Relaxed crystal structures

K2Zn3O4 (C2/c), relaxed in r2SCAN+rVV10:
{"group": "C2/c", "cell": {"a": 14.619, "b": 6.316, "c": 5.688, "beta": 102.78}, "sites": [["K", "8f", 0.1178, 0.382, 0.4854], ["Zn", "8f", 0.1908, 0.1166, 0.0844], ["Zn", "4e", 0, 0.9808, 0.25], ["O", "8f", 0.2352, 0.1264, 0.7808], ["O", "8f", 0.0573, 0.1816, 0.0433]]}

Rb2Zn3O4 (C2/c), relaxed in r2SCAN+rVV10:
{"group": "C2/c", "cell": {"a": 15.097, "b": 6.449, "c": 5.708, "beta": 101.12}, "sites": [["Rb", "8f", 0.1149, 0.3693, 0.5002], ["Zn", "8f", 0.1945, 0.1142, 0.0884], ["Zn", "4e", 0, 0.9838, 0.25], ["O", "8f", 0.2405, 0.1216, 0.7872], ["O", "8f", 0.0636, 0.1609, 0.0401]]}

Cs2Zn3O4 (C2/c), relaxed in r2SCAN+rVV10:
{"group": "C2/c", "cell": {"a": 15.546, "b": 6.663, "c": 5.786, "beta": 100.58}, "sites": [["Cs", "8f", 0.1114, 0.3541, 0.5092], ["Zn", "8f", 0.1977, 0.1122, 0.0919], ["Zn", "4e", 0, 0.9854, 0.25], ["O", "8f", 0.2439, 0.1177, 0.7956], ["O", "8f", 0.0693, 0.1352, 0.039]]}

Rb2Zn3O4 (Ibam), relaxed in r2SCAN+rVV10:
{"group": "Ibam", "cell": {"a": 5.1, "b": 9.204, "c": 11.726}, "sites": [["Rb", "8j", 0.7514, 0.12, 0], ["Zn", "4a", 0, 0, 0.25], ["Zn", "8g", 0, 0.2989, 0.25], ["O", "16k", 0.2103, 0.1387, 0.159]]}

Cs2Zn8O9 (R-3m), relaxed in r2SCAN+rVV10:
{"group": "R-3m", "cell": {"a": 6.214, "c": 26.111}, "sites": [["Cs", "6c", 0, 0, 0.1755], ["Zn", "6c", 0, 0, 0.4062], ["Zn", "18h", 0.8431, 0.1569, 0.0495], ["O", "18h", 0.1622, 0.8378, 0.0849], ["O", "6c", 0, 0, 0.302], ["O", "3a", 0, 0, 0]]}

Cs2Zn5O6 (P-4m2), relaxed in r2SCAN+rVV10:
{"group": "P-4m2", "cell": {"a": 5.761, "c": 5.844}, "sites": [["Cs", "2g", 0, 0.5, 0.7902], ["Zn", "1d", 0, 0, 0.5], ["Zn", "4k", 0.2439, 0.5, 0.2694], ["O", "4j", 0.2657, 0, 0.71], ["O", "1b", 0.5, 0.5, 0], ["O", "1c", 0.5, 0.5, 0.5]]}

Rb2Zn5O6 (P-4m2), relaxed in r2SCAN+rVV10:
{"group": "P-4m2", "cell": {"a": 5.711, "c": 5.701}, "sites": [["Rb", "2g", 0, 0.5, 0.7841], ["Zn", "1d", 0, 0, 0.5], ["Zn", "4k", 0.2441, 0.5, 0.2641], ["O", "4j", 0.2641, 0, 0.7169], ["O", "1b", 0.5, 0.5, 0], ["O", "1c", 0.5, 0.5, 0.5]]}

Rb2Zn3O4 (Iba2), relaxed in r2SCAN+rVV10:
{"group": "Iba2", "cell": {"a": 15.215, "b": 6.306, "c": 5.501}, "sites": [["Rb", "8c", 0.1067, 0.3643, 0.46], ["Zn", "8c", 0.1988, 0.1322, -0.0369], ["Zn", "4a", 0, 0, 0.2161], ["O", "8c", 0.246, 0.1208, 0.6298], ["O", "8c", 0.0674, 0.1616, -0.0335]]}

Tl2Zn3O4 (C2/c), relaxed in r2SCAN+rVV10:
{"group": "C2/c", "cell": {"a": 15.308, "b": 6.717, "c": 5.432, "beta": 103.97}, "sites": [["Tl", "8f", 0.1133, 0.3574, 0.4752], ["Zn", "8f", 0.1979, 0.108, 0.0813], ["Zn", "4e", 0, 0.9582, 0.25], ["O", "8f", 0.2375, 0.1417, 0.762], ["O", "8f", 0.0716, 0.1367, 0.0725]]}

Cs2Zn5O6 (F222), relaxed in r2SCAN+rVV10:
{"group": "F222", "cell": {"a": 5.162, "b": 14.468, "c": 12.627}, "sites": [["Cs", "8i", 0.25, 0.8963, 0.25], ["Zn", "4a", 0, 0, 0], ["Zn", "8f", 0, 0.1834, 0], ["Zn", "8f", 0, 0.3732, 0], ["O", "16k", 0.2171, 0.0891, 0.0793], ["O", "8h", 0.25, 0.25, 0.9197]]}
